Relaxed structures from a DFT study of Si on N's site in InAl7N8 (Cm)

They can include metastable forms and reference structures, such as a clean host or a free molecule. Learned potentials proposed many of the starting structures, and made any amorphous part.

A periodic cell (Al28In4N31Si, charge +4, atomic moments summing to 0.4 μB), relaxed in r2SCAN:
64
Lattice="-5.0701 6.3149 5.4776 5.0701 6.3149 -5.4776 -5.1002 6.3149 -5.4806" pbc="T T T"
Al -0.039 10.972 -8.155
N -0.741 9.405 -7.431
Al -2.623 9.419 -7.301
Al 2.581 9.388 -7.315
Al -2.538 12.608 -7.324
N -0.633 12.558 -7.297
Al -2.823 15.773 -7.062
N -3.198 9.432 -5.453
In -0.008 9.379 -5.496
N -3.017 12.584 -5.482
Al -0.104 12.602 -5.469
N 2.148 9.25 -5.378
N -3.268 15.752 -5.325
Si 2.542 7.387 -5.036
Al -2.537 11.017 -4.561
N -5.855 7.911 -4.511
Al -2.591 7.924 -4.488
N -0.648 11.095 -4.505
N -5.804 14.229 -4.47
Al -2.583 14.153 -4.529
N -0.721 7.76 -4.44
N -5.895 10.762 -4.448
N -5.733 17.231 -4.443
Al -0.028 10.977 -2.769
Al -0.03 4.714 -2.739
N 1.871 4.708 -2.671
Al -5.071 7.753 -2.674
Al 0.006 7.837 -2.736
N -3.214 7.896 -2.712
N 1.951 7.943 -2.718
Al -5.075 11.03 -2.71
N -3.178 11.027 -2.724
Al -5.125 14.178 -2.739
N -3.215 14.197 -2.748
N -3.2 4.67 -2.622
N -5.906 9.403 -2.062
N -0.709 6.276 -1.967
N -0.623 12.572 -2.006
Al -2.498 12.651 -1.997
N -0.594 3.103 -1.853
Al -7.637 12.594 -1.937
N -5.72 12.575 -1.851
Al -2.593 6.302 -1.846
N -0.564 9.427 -1.807
Al -2.488 9.465 -1.827
Al 0.022 3.104 -0.091
In -5.09 9.432 -0.051
In -10.073 12.514 -0.059
In -0.02 6.234 0
N -3.219 6.369 -0.032
N -2.981 9.521 -0.003
N -7.936 12.575 -0.001
Al -5.825 12.571 0.017
Al -0.102 9.4 0.072
Al -2.684 4.881 0.841
Al -2.564 7.902 0.936
N -5.779 7.759 0.968
N -5.802 11.058 1.016
Al -7.679 10.944 1.068
Al -2.487 10.962 1.094
Al -1.838 2.909 1.804
N -3.147 4.63 2.695
N -3.191 7.847 2.732
Al -5.083 7.853 2.693

A periodic cell (Al56In8N63Si, charge +4, atomic moments summing to 0.5 μB), relaxed in r2SCAN:
128
Lattice="-10.1702 -6.3149 -0.003 10.1702 -6.3149 0.003 0.0301 -6.3149 10.9582" pbc="T T T"
Al 0.002 -9.499 0.016
N 1.937 -9.464 0.02
N -2.934 -9.409 0.035
N -7.953 -6.342 0.012
Al -5.841 -6.323 0.027
N 2.168 -6.322 0.003
Al 5.026 -6.289 0.007
N 1.909 -3.192 0.018
In 0.034 -0.057 0.01
N -2.913 -3.328 0.099
Si -2.515 -5.184 0.373
Al 7.497 -7.709 0.884
Al -2.516 -11.013 0.96
N -0.624 -10.985 1.003
Al 2.485 -10.985 1.012
Al -7.658 -7.991 1.003
N -0.6 -8.02 1.028
Al 2.593 -7.904 0.957
N -5.787 -7.829 1.043
N 4.492 -7.794 0.995
Al 2.587 -4.753 0.952
N 4.446 -4.833 1.01
N -0.763 -4.691 0.962
N -0.774 -1.833 1.03
Al -2.441 -7.984 1.116
N -5.795 -4.822 1.053
Al -1.833 -3.396 1.824
N 7.04 -7.957 2.726
N 1.917 -4.742 2.746
Al 0.004 -14.211 2.79
N -3.157 -11.078 2.754
Al -0.008 -11.042 2.772
N 1.898 -11.036 2.793
N -8.29 -7.93 2.773
Al -5.093 -7.876 2.77
N -3.179 -7.864 2.809
Al 0.048 -7.945 2.782
N 1.955 -7.928 2.76
Al 5.066 -7.89 2.757
Al 0.063 -4.85 2.798
Al -5.061 -4.754 2.758
Al 5.093 -4.752 2.754
N -3.116 -4.646 2.789
N -0.805 -3.217 3.434
N -0.708 -9.484 3.516
N -5.773 -6.308 3.516
N 4.409 -6.323 3.513
N -0.575 -12.652 3.655
Al -2.48 -12.625 3.656
Al 2.506 -12.628 3.666
Al -7.562 -9.491 3.656
N -5.654 -9.478 3.657
Al -2.591 -9.481 3.679
Al 2.62 -9.483 3.675
N 4.562 -9.475 3.693
N -0.56 -6.358 3.671
Al -2.477 -6.289 3.667
Al 2.526 -6.341 3.663
Al 7.372 -9.448 3.927
In -5.072 -12.628 5.481
N -2.958 -12.643 5.471
Al 0.006 -12.638 5.511
N 1.947 -12.642 5.499
N -8.071 -9.478 5.457
Al -5.094 -9.475 5.51
N -3.147 -9.463 5.496
In 0.04 -9.476 5.47
N 2.153 -9.479 5.49
In -5.068 -6.317 5.484
N -2.956 -6.294 5.493
Al -0.005 -6.333 5.53
N 1.941 -6.321 5.497
In 0.001 -3.179 5.458
Al 5.008 -9.468 5.589
N 6.969 -9.449 5.675
Al 2.572 -14.219 6.42
Al 2.568 -11.066 6.431
Al -7.62 -11.05 6.411
Al -2.517 -11.035 6.372
Al -2.529 -7.889 6.427
Al 2.556 -7.895 6.431
Al -2.525 -14.174 6.483
N -0.648 -14.114 6.469
N -0.643 -11.172 6.47
Al 7.639 -11.065 6.489
N 4.434 -10.957 6.518
N -5.748 -10.936 6.478
N -5.723 -8.016 6.489
N 4.427 -7.98 6.528
N -0.654 -7.795 6.486
N -0.654 -4.856 6.489
Al 0.051 -14.226 8.197
N 1.947 -14.202 8.231
N -8.264 -11.056 8.222
Al 0.056 -11.071 8.184
N 1.945 -11.071 8.241
Al 10.172 -11.064 8.236
Al -5.098 -11.027 8.209
N -3.18 -11.001 8.168
Al 5.101 -11.029 8.247
Al -5.073 -7.911 8.229
Al 0 -7.886 8.209
N 1.902 -7.897 8.236
Al -5.079 -14.203 8.257
N -3.153 -14.164 8.299
N 7.021 -11.006 8.282
N -3.149 -7.913 8.272
Al -2.473 -12.541 8.948
Al -7.629 -12.63 9.032
N -0.617 -12.64 8.956
N -5.756 -9.476 9.007
N 4.413 -9.459 9.019
N -0.669 -6.332 9.027
Al -2.454 -15.751 9.149
N -0.544 -15.782 9.143
Al 2.518 -15.79 9.12
N -5.696 -12.612 9.13
Al 2.636 -12.637 9.102
N 4.54 -12.629 9.134
Al 7.601 -12.607 9.109
Al -2.462 -9.494 9.082
N -0.561 -9.496 9.108
Al 2.532 -9.48 9.106
In 0.13 -12.723 10.891
N 7.018 -12.545 10.941
In -5.053 -9.518 10.948
Al 0.061 -9.515 10.868
In -5.015 -15.777 10.953

A periodic cell (Al28In4N31Si, charge +4, atomic moments summing to 0.5 μB), relaxed in r2SCAN:
64
Lattice="-5.0701 6.3149 5.4776 5.0701 6.3149 -5.4776 -5.1002 6.3149 -5.4806" pbc="T T T"
Al 0.019 10.999 -8.217
N -0.696 9.437 -7.506
Al -2.574 9.454 -7.394
Al -2.485 12.588 -7.393
N -0.583 12.59 -7.348
Al -2.767 15.835 -7.222
Al -4.935 9.487 -5.639
N -3.08 9.533 -5.562
N -2.986 12.633 -5.561
Al -0.647 6.349 -5.494
In -0.088 9.468 -5.541
Al -0.05 12.643 -5.509
N -3.205 15.756 -5.452
N 2.144 9.188 -5.412
Si 1.819 7.41 -4.83
Al -2.501 11.067 -4.627
Al -2.54 14.192 -4.593
N -0.817 7.864 -4.458
Al -2.709 7.952 -4.539
N -5.326 8.062 -4.488
N -5.885 10.781 -4.52
N -0.626 11.175 -4.517
N -5.768 14.263 -4.524
N -5.679 17.231 -4.494
N 1.95 7.854 -2.991
Al -0.005 4.734 -2.81
N 1.911 4.743 -2.792
Al -0.101 7.873 -2.765
Al -5.115 11.033 -2.77
N -3.196 11.01 -2.795
Al -0.019 11.042 -2.777
Al -5.106 14.189 -2.784
N -3.185 14.194 -2.768
N -3.154 4.669 -2.683
Al -4.93 7.792 -2.681
N -3.096 7.9 -2.673
N -5.928 9.389 -2.133
Al -2.519 12.609 -2.103
N -0.661 6.28 -2.003
N -0.681 12.622 -2.027
Al -2.454 3.083 -1.864
N -0.555 3.14 -1.891
Al -2.539 6.283 -1.868
Al -2.453 9.473 -1.863
Al -7.643 12.637 -1.932
N -5.723 12.598 -1.906
N -0.527 9.468 -1.839
N -3.175 6.338 -0.056
In -5.091 9.487 -0.105
N -2.973 9.512 -0.06
In -0.022 12.618 -0.054
In 0.003 6.254 -0.037
Al -0.025 9.425 0.018
N -7.972 12.613 -0.046
Al -2.664 4.861 0.882
N -5.739 7.799 0.923
Al -2.539 7.896 0.886
Al -2.415 10.924 0.997
Al -7.673 10.999 0.968
N -5.792 11.117 0.955
Al -1.636 2.723 1.565
N -3.183 4.715 2.691
Al -5.07 7.885 2.659
N -3.175 7.879 2.684

A periodic cell (Al56In8N63Si, charge +4, atomic moments summing to 0.5 μB), relaxed in r2SCAN:
128
Lattice="-10.1702 -6.3149 -0.003 10.1702 -6.3149 0.003 0.0301 -6.3149 10.9582" pbc="T T T"
Al -0.011 -9.488 0.004
N -2.957 -9.438 0.008
N 1.912 -9.441 0.011
N -7.996 -6.31 0.014
N 2.1 -6.301 0.004
Al 5.008 -6.266 0.012
Al -5.669 -6.241 0.035
N -2.945 -3.401 0.128
Si -3.234 -5.206 0.698
Al 7.492 -7.725 0.937
Al -2.535 -11.031 0.952
N -0.642 -10.972 1.002
Al 2.413 -10.977 0.996
N -0.593 -8.032 1.033
Al -7.625 -7.92 0.987
Al 2.536 -7.864 0.952
N -5.756 -7.766 1.038
N 4.443 -7.744 1.014
N 4.43 -4.813 1.012
Al 2.553 -4.733 0.955
N -0.339 -4.568 1.037
N -0.787 -1.816 1.01
Al -2.415 -8.045 1.081
N -5.892 -4.733 1.075
Al -1.667 -3.532 1.639
N -3.148 -4.759 2.541
N 6.981 -7.899 2.747
N -3.171 -11.066 2.752
Al -0.034 -11.037 2.774
N 1.869 -11.028 2.8
Al 4.978 -11.049 2.776
N -8.302 -7.924 2.761
Al -5.09 -7.862 2.766
N -3.172 -7.863 2.765
Al 0.048 -7.939 2.783
N 1.948 -7.91 2.774
Al 5.04 -7.861 2.765
Al 10.148 -7.895 2.774
Al 0.168 -4.822 2.813
N 2.006 -4.722 2.806
Al 5.073 -4.737 2.754
N -0.85 -3.228 3.409
N -0.721 -9.474 3.525
N -5.799 -6.307 3.522
N 4.414 -6.305 3.535
Al -2.444 -6.337 3.639
N -0.599 -12.652 3.656
Al -2.508 -12.609 3.666
Al 2.469 -12.627 3.667
Al -7.54 -9.464 3.668
Al -2.602 -9.485 3.679
Al 2.588 -9.471 3.674
N 4.543 -9.464 3.691
N -5.635 -9.449 3.666
N -0.541 -6.336 3.661
Al 2.544 -6.328 3.684
Al 7.406 -9.417 3.798
N -2.957 -6.303 5.448
In -0.005 -3.174 5.441
In -5.078 -12.616 5.496
N -2.964 -12.636 5.488
Al -0.013 -12.636 5.515
N 1.928 -12.634 5.503
In 5.096 -12.632 5.487
N -8.073 -9.463 5.466
Al -5.097 -9.463 5.52
N -3.15 -9.465 5.509
In 0.028 -9.478 5.478
N 2.14 -9.474 5.492
Al 0.004 -6.33 5.529
N 1.945 -6.314 5.509
Al 5.014 -9.469 5.569
N 6.975 -9.484 5.567
Al -2.536 -14.21 6.429
Al 2.557 -14.204 6.431
Al 2.557 -11.061 6.435
Al -7.623 -11.04 6.421
Al -2.524 -11.036 6.398
Al -2.53 -7.891 6.432
Al 2.551 -7.89 6.433
N -0.663 -14.118 6.469
N -0.654 -11.171 6.488
Al 7.641 -11.074 6.451
N 4.428 -10.953 6.504
N -5.745 -10.922 6.492
N -5.733 -8.005 6.495
N 4.426 -7.986 6.51
N -0.659 -7.788 6.485
N -0.656 -4.851 6.473
Al 0.032 -14.221 8.21
N 1.925 -14.188 8.235
Al 5.086 -14.22 8.237
N -8.272 -11.053 8.226
Al 0.045 -11.064 8.206
N 1.934 -11.06 8.244
Al 10.163 -11.065 8.226
Al -5.107 -11.029 8.228
N -3.176 -11.035 8.242
Al 5.092 -11.038 8.236
N 7.012 -11.033 8.246
Al 0 -7.881 8.211
N 1.904 -7.885 8.233
Al 5.071 -7.895 8.243
N -3.175 -14.218 8.251
N -3.155 -7.939 8.281
Al -2.486 -12.626 8.877
N -0.663 -12.636 8.977
N -5.777 -9.472 9.001
N 4.426 -9.466 9
N -0.684 -6.327 9.012
Al -2.471 -15.79 9.127
N -0.564 -15.787 9.133
Al 2.49 -15.78 9.117
Al -7.632 -12.624 9.063
N -5.705 -12.614 9.124
Al 2.602 -12.626 9.131
N 4.521 -12.628 9.137
Al 7.59 -12.625 9.109
Al -2.449 -9.51 9.132
N -0.548 -9.485 9.132
Al 2.553 -9.465 9.093
In 5.04 -15.749 10.95
In 0.003 -12.641 10.949
N 7.006 -12.573 10.947
Al 0.186 -9.479 10.866
In -5.053 -15.753 10.955
N 2.043 -9.436 10.952
In 0.038 -6.361 10.955

A periodic cell (Al28In4N31Si, atomic moments summing to 0.5 μB), relaxed in r2SCAN:
64
Lattice="-5.0701 6.3149 5.4776 5.0701 6.3149 -5.4776 -5.1002 6.3149 -5.4806" pbc="T T T"
Al -0.005 11.023 -8.136
N -0.72 9.446 -7.414
Al -2.505 12.629 -7.328
N -0.591 12.635 -7.297
Al -2.607 15.832 -7.281
Al -2.604 9.421 -7.248
N -3.014 6.309 -5.474
In 0.041 9.391 -5.468
Al -5.08 9.512 -5.459
N 2.145 9.533 -5.459
In -5.045 12.634 -5.487
N -2.94 12.637 -5.494
Al -5.109 15.754 -5.466
N -3.196 15.795 -5.488
N -3.167 9.466 -5.447
Al -0.029 12.633 -5.449
Al -2.516 11.032 -4.59
Al -2.518 14.254 -4.616
Al -2.662 7.911 -4.478
N -5.742 10.957 -4.479
N -0.645 11.132 -4.515
N -5.753 14.306 -4.482
N -0.798 7.811 -4.42
N -5.599 8.07 -4.418
Al 2.725 8.122 -4.375
N -5.642 17.195 -4.417
N -3.186 14.294 -2.851
N -3.174 11.025 -2.803
Al -0.002 11.037 -2.773
Al -0.031 4.745 -2.723
Al -5.059 7.929 -2.657
Al -0.02 7.875 -2.734
N 1.912 7.925 -2.669
Al -5.107 11.062 -2.731
Al -5.113 14.21 -2.738
N -3.199 4.723 -2.644
N 1.897 4.685 -2.598
N -3.177 7.921 -2.648
Al -2.503 12.69 -2.155
N -0.626 12.634 -2.059
N -0.693 6.316 -1.954
N -5.787 9.502 -1.94
Al -7.697 12.63 -1.874
N -5.817 12.632 -1.903
Al -2.49 3.145 -1.825
N -0.581 3.147 -1.807
Al -2.582 6.318 -1.807
Al -2.486 9.503 -1.819
N -0.579 9.48 -1.825
N -3.151 6.318 0.028
N -2.922 9.421 0.024
In -5.028 9.561 0.011
Al -5.651 12.584 0.019
Si -3.288 12.61 0.013
In -0.143 12.629 -0.015
Al -2.513 4.784 0.95
N -5.716 7.816 0.962
Al -2.519 7.852 0.954
Al -7.766 11.014 1
N -5.924 11.083 1.088
Al -2.407 10.822 1.172
N -3.183 4.739 2.735
Al -5.07 7.918 2.707
N -3.182 7.896 2.744

A periodic cell (Al28In4N31Si, charge +5), relaxed in HSE06:
64
Lattice="-5.0701 6.3149 5.4776 5.0701 6.3149 -5.4776 -5.1002 6.3149 -5.4806" pbc="T T T"
In -0.059 12.613 -10.899
Al -0.059 11.035 -8.12
Al -2.622 9.47 -7.254
N -0.746 9.481 -7.346
Al -2.539 12.613 -7.264
Al -2.622 15.756 -7.254
N -0.633 12.613 -7.219
N -2.864 6.298 -5.439
N -3.252 9.411 -5.442
In -0.063 9.49 -5.39
N 2.036 9.464 -5.425
N -3.022 12.612 -5.393
Al -0.061 12.612 -5.409
N -3.252 15.814 -5.442
Al -0.803 6.298 -5.316
Al -2.72 10.94 -4.615
Al -2.721 14.285 -4.614
N -0.764 7.845 -4.375
Al -2.645 7.939 -4.418
N -5.774 7.972 -4.412
Al 2.562 8.061 -4.364
N -5.761 10.915 -4.444
N -5.762 14.31 -4.444
N -5.773 17.253 -4.411
N -0.83 11.211 -4.301
Al -1.723 12.612 -3.167
Al -0.069 4.75 -2.659
N 1.859 4.744 -2.659
Al -0.069 7.845 -2.659
N 1.859 7.852 -2.659
Al -5.202 10.942 -2.717
Al -5.202 14.285 -2.717
N -3.238 4.662 -2.641
Al -5.129 7.877 -2.643
N -3.238 7.932 -2.641
Al 0.109 10.935 -2.637
N -3.186 11.194 -2.607
N -3.187 14.032 -2.61
N -0.385 12.612 -1.957
N -0.77 6.297 -1.913
N -5.816 9.431 -1.869
Al -2.511 3.125 -1.756
N -0.609 3.141 -1.761
Al -2.652 6.297 -1.781
Al -2.511 9.47 -1.755
N -0.609 9.453 -1.76
Al -7.798 12.612 -1.848
N -5.463 12.614 -1.714
Si -3.596 12.614 -1.476
In -0.043 6.298 0.018
Al -0.079 3.126 0.059
N -3.207 6.298 0.08
In -5.133 9.421 0.087
N -3.033 9.448 0.053
Al -0.08 9.469 0.06
Al -2.532 4.736 0.955
Al -2.533 7.859 0.954
Al -2.507 10.85 1.114
Al -7.714 10.971 1.059
N -5.834 11.066 1.103
N -5.901 7.698 1.176
N -3.094 4.694 2.771
N -3.094 7.902 2.771
Al -4.961 7.974 2.839

A periodic cell (Al28In4N31Si, charge +4, net moment 1 μB), relaxed in HSE06:
64
Lattice="-5.0701 6.3149 5.4776 5.0701 6.3149 -5.4776 -5.1002 6.3149 -5.4806" pbc="T T T"
Al 0.132 11.149 -8.006
N -0.81 9.546 -7.547
Al -2.491 12.628 -7.307
N -0.581 12.69 -7.272
Al -2.606 15.802 -7.349
Al -2.727 9.416 -7.14
N -2.868 6.286 -5.455
Al -0.876 6.386 -5.51
In 4.964 6.371 -5.518
N 2.088 9.417 -5.491
In -0.022 9.475 -5.523
N -3.009 12.65 -5.483
N -3.101 15.738 -5.506
N -3.237 9.478 -5.384
Al -0.048 12.654 -5.44
Al -2.565 11.07 -4.565
Al -2.529 14.193 -4.551
N -0.782 7.881 -4.478
N -5.796 11.001 -4.491
N -0.685 11.169 -4.523
N -5.882 14.474 -4.493
N -5.706 8.037 -4.448
Al -2.652 7.984 -4.413
Al 2.613 7.992 -4.406
N -5.231 17.225 -4.428
Al -0.02 7.885 -2.78
N -3.214 11.033 -2.783
Al -5.131 11.077 -2.755
Al -0.042 11.067 -2.783
Al -5.131 14.25 -2.753
N -3.217 14.254 -2.753
N 2.038 4.679 -2.658
Al 0.113 4.792 -2.71
N 1.894 7.874 -2.711
Al -5.077 7.953 -2.679
N -3.085 4.737 -2.64
N -3.182 7.953 -2.609
N -0.655 6.33 -1.98
N -5.794 9.523 -1.967
Al -2.632 12.621 -2.01
N -0.74 12.642 -1.988
N -0.574 9.487 -1.864
Al -7.69 12.611 -1.947
N -5.78 12.685 -1.904
Al -2.451 3.148 -1.828
N -0.545 3.199 -1.843
Al -2.524 6.35 -1.815
Al -2.473 9.555 -1.834
Al 0.094 9.401 -0.13
Al -0.053 3.222 0.04
N -3.171 6.32 0.003
In -0.012 6.371 0.001
In -5.169 9.505 -0.014
N -2.878 9.812 0.087
Si -3.382 11.62 0.358
Al -2.561 4.731 0.925
Al -2.639 7.818 0.944
N -5.058 11.393 0.885
N -5.714 7.827 1.006
Al -8.277 10.989 0.978
Al -1.73 10.127 1.639
N -3.216 4.736 2.72
Al -5.111 7.917 2.75
N -3.209 7.906 2.751

A periodic cell (Al28In4N31Si, charge +3, net moment 2 μB), relaxed in HSE06:
64
Lattice="-5.0701 6.3149 5.4776 5.0701 6.3149 -5.4776 -5.1002 6.3149 -5.4806" pbc="T T T"
Al 0.023 11.05 -8.022
N -0.729 9.458 -7.429
Al -2.473 12.641 -7.271
N -0.577 12.654 -7.269
Al -2.604 15.814 -7.279
Al -2.608 9.403 -7.213
Al -0.981 6.384 -5.49
In 4.958 6.383 -5.525
In 0.017 9.446 -5.468
N 2.122 9.48 -5.484
In -5.064 12.61 -5.495
N -2.965 12.635 -5.462
N -3.167 15.747 -5.479
N -3.218 9.474 -5.436
Si 1.536 5.993 -5.2
Al -2.541 11.041 -4.566
Al -2.519 14.219 -4.56
N -5.77 10.955 -4.471
N -0.667 11.162 -4.494
N -5.747 14.295 -4.474
N -0.822 7.869 -4.438
N -5.701 8.037 -4.439
Al -2.685 7.999 -4.418
Al 2.62 8.118 -4.355
N -5.371 17.215 -4.44
N -3.2 11.003 -2.758
Al -0.024 11.038 -2.762
N -3.18 14.244 -2.753
N -3.156 4.717 -2.653
Al 0.132 4.8 -2.728
Al -5.088 7.93 -2.658
Al -0.033 7.873 -2.749
N 1.898 7.897 -2.659
Al -5.129 11.047 -2.731
Al -5.105 14.219 -2.731
N 2.045 4.701 -2.625
N -3.204 7.917 -2.636
Al -2.567 12.617 -2.094
N -0.674 6.301 -1.985
Al -7.7 12.606 -1.963
N -0.7 12.642 -2.002
N -0.547 3.207 -1.87
N -5.793 9.502 -1.918
N -5.788 12.647 -1.869
Al -2.459 3.152 -1.835
Al -2.56 6.317 -1.811
Al -2.476 9.48 -1.811
N -0.576 9.469 -1.842
Al 0.012 9.338 -0.059
Al -0.031 3.212 0.014
N -3.152 6.295 0.019
N -2.854 9.412 0.04
In -4.986 9.525 -0.005
N -7.986 12.588 0.026
Al -5.094 6.338 0.052
N -4.992 11.474 0.849
Al -2.535 4.752 0.931
Al -2.515 7.804 0.946
N -5.713 7.858 0.983
Al -8.333 10.977 0.988
Al -2.12 10.594 1.259
N -3.2 4.718 2.732
Al -5.08 7.927 2.718
N -3.187 7.885 2.749

A periodic cell (Al28In4N31Si, charge +2, net moment 1 μB), relaxed in HSE06:
64
Lattice="-5.0701 6.3149 5.4776 5.0701 6.3149 -5.4776 -5.1002 6.3149 -5.4806" pbc="T T T"
Al 0.015 11.031 -8.02
N -0.715 9.438 -7.406
Al -2.476 12.627 -7.277
N -0.576 12.647 -7.272
Al -2.609 15.813 -7.281
Al -2.599 9.391 -7.209
Al -0.926 6.387 -5.506
In 4.904 6.358 -5.516
In 0.035 9.43 -5.454
N 2.137 9.488 -5.479
In -5.054 12.603 -5.496
N -2.956 12.635 -5.463
N -3.175 15.749 -5.489
N -3.214 9.464 -5.428
Al -2.537 11.036 -4.566
Al -2.516 14.228 -4.572
N -5.767 10.948 -4.475
N -0.662 11.159 -4.499
N -5.742 14.276 -4.474
N -0.832 7.87 -4.429
N -5.688 8.04 -4.438
Al -2.69 7.978 -4.421
Al 2.625 8.095 -4.364
N -5.36 17.195 -4.422
N -3.203 11.001 -2.771
Al -0.04 11.044 -2.759
N -3.182 14.27 -2.79
Al 0.154 4.801 -2.736
Al -5.087 7.927 -2.656
Al -0.034 7.87 -2.748
N 1.898 7.895 -2.66
Al -5.131 11.045 -2.734
Al -5.103 14.212 -2.732
N -3.157 4.722 -2.649
N 2.047 4.673 -2.566
N -3.204 7.913 -2.63
Al -2.625 12.643 -2.067
N -0.672 6.296 -1.982
Al -7.714 12.601 -1.95
N -0.725 12.647 -2.007
N -0.552 3.206 -1.872
N -5.793 9.499 -1.914
N -5.82 12.639 -1.9
Al -2.462 3.154 -1.839
Al -2.559 6.315 -1.805
Al -2.481 9.485 -1.804
N -0.58 9.469 -1.839
Al -0.024 3.206 0.009
N -3.148 6.298 0.027
Al -0.01 9.339 -0.043
N -2.835 9.406 0.049
In -4.965 9.544 0
N -7.981 12.586 0.027
Al -5.091 6.339 0.051
Si -3.465 12.35 0.206
Al -2.532 4.754 0.936
N -4.959 11.484 0.85
Al -2.509 7.817 0.958
N -5.707 7.865 0.974
Al -8.342 10.981 0.985
Al -2.181 10.726 1.229
N -3.212 4.714 2.731
Al -5.088 7.925 2.718
N -3.197 7.877 2.756

A periodic cell (Al28In4N31Si, charge +1, net moment 2 μB), relaxed in HSE06:
64
Lattice="-5.0701 6.3149 5.4776 5.0701 6.3149 -5.4776 -5.1002 6.3149 -5.4806" pbc="T T T"
Al 0.009 11.025 -8.136
N -0.721 9.449 -7.422
Al -2.611 9.42 -7.258
Al -2.506 12.628 -7.304
N -0.591 12.628 -7.295
Al -2.611 15.836 -7.259
N -2.916 6.313 -5.478
In 0.033 9.414 -5.476
Al -5.099 9.5 -5.464
N -3.181 9.458 -5.463
N 2.136 9.484 -5.454
In -5.059 12.628 -5.485
N -2.959 12.628 -5.481
Al -5.099 15.756 -5.464
N -3.181 15.798 -5.463
Al -0.033 12.628 -5.447
Al -2.525 11.018 -4.604
Al -2.525 14.238 -4.604
Al -2.65 7.951 -4.459
N -5.757 10.947 -4.489
N -0.653 11.133 -4.507
N -5.757 14.309 -4.489
N -0.775 7.83 -4.421
N -5.624 8.032 -4.431
N -5.623 17.224 -4.431
Al 2.705 8.132 -4.296
N -3.183 10.989 -2.827
Al -0.011 11.033 -2.765
N -3.183 14.267 -2.827
Al -0.019 4.75 -2.717
Al -5.062 7.916 -2.659
Al -0.019 7.877 -2.717
Al -5.111 11.041 -2.748
Al -5.111 14.215 -2.748
N -3.178 4.713 -2.649
N 1.908 4.697 -2.621
N -3.179 7.914 -2.649
N 1.908 7.929 -2.621
Al -2.528 12.628 -2.187
N -0.69 6.313 -1.951
N -0.65 12.628 -2.017
N -5.791 9.492 -1.944
Al -7.694 12.628 -1.927
N -5.801 12.628 -1.907
Al -2.483 3.13 -1.822
N -0.579 3.146 -1.817
Al -2.577 6.313 -1.804
Al -2.483 9.497 -1.821
N -0.579 9.481 -1.816
N -3.154 6.313 0.025
In -5.036 9.527 0.001
N -2.933 9.457 0.024
Al -5.836 12.628 -0.003
Si -3.311 12.628 -0.004
In -0.048 12.628 -0.019
Al -2.525 4.769 0.938
Al -2.525 7.858 0.938
N -5.722 7.808 0.971
Al -7.719 10.99 1.018
N -5.844 11.112 1.056
Al -2.364 10.81 1.182
N -3.187 4.732 2.732
Al -5.081 7.908 2.712
N -3.187 7.894 2.732

A periodic cell (Al28In4N31Si, charge -1), relaxed in HSE06:
64
Lattice="-5.0701 6.3149 5.4776 5.0701 6.3149 -5.4776 -5.1002 6.3149 -5.4806" pbc="T T T"
Al -0.005 11.01 -8.139
N -0.71 9.434 -7.403
Al -2.602 9.422 -7.264
Al -2.514 12.628 -7.348
N -0.598 12.628 -7.304
Al -2.602 15.834 -7.264
N -3.084 6.313 -5.466
Si 1.857 6.313 -5.466
In 0.054 9.367 -5.459
Al -5.098 9.51 -5.457
N -3.185 9.462 -5.473
N 2.144 9.574 -5.459
In -5.032 12.628 -5.491
N -2.935 12.628 -5.503
Al -0.032 12.628 -5.453
Al -5.098 15.746 -5.457
N -3.185 15.794 -5.473
Al -0.454 6.313 -5.426
Al -2.513 11.012 -4.607
Al -2.513 14.244 -4.607
Al -2.699 7.905 -4.486
N -5.74 10.97 -4.477
N -0.639 11.119 -4.524
N -5.74 14.286 -4.477
N -0.849 7.834 -4.404
N -5.628 8.082 -4.412
Al 2.663 8.122 -4.379
N -5.628 17.174 -4.412
N -3.173 10.993 -2.842
Al 0.009 11.033 -2.777
N -3.173 14.263 -2.842
Al -0.029 4.747 -2.733
Al -5.075 7.931 -2.661
Al -0.029 7.879 -2.733
Al -5.1 11.061 -2.726
Al -5.1 14.195 -2.726
N -3.195 4.718 -2.646
N 1.903 4.678 -2.63
N -3.195 7.909 -2.646
N 1.903 7.948 -2.63
Al -2.492 12.628 -2.125
N -0.602 12.628 -2.08
N -0.692 6.313 -1.946
N -5.78 9.507 -1.925
N -5.816 12.628 -1.875
Al -2.493 3.133 -1.82
N -0.582 3.144 -1.817
Al -2.588 6.313 -1.804
Al -2.493 9.493 -1.82
N -0.582 9.482 -1.817
Al -7.704 12.628 -1.841
N -3.155 6.313 0.031
N -2.926 9.367 0.018
In -5.016 9.574 0.018
In -0.228 12.628 -0.013
Al -2.512 4.793 0.954
N -5.709 7.822 0.953
Al -2.512 7.833 0.954
Al -7.769 11.036 0.991
Al -2.407 10.819 1.098
N -5.919 11.108 1.074
N -3.171 4.737 2.742
Al -5.061 7.908 2.701
N -3.171 7.889 2.742
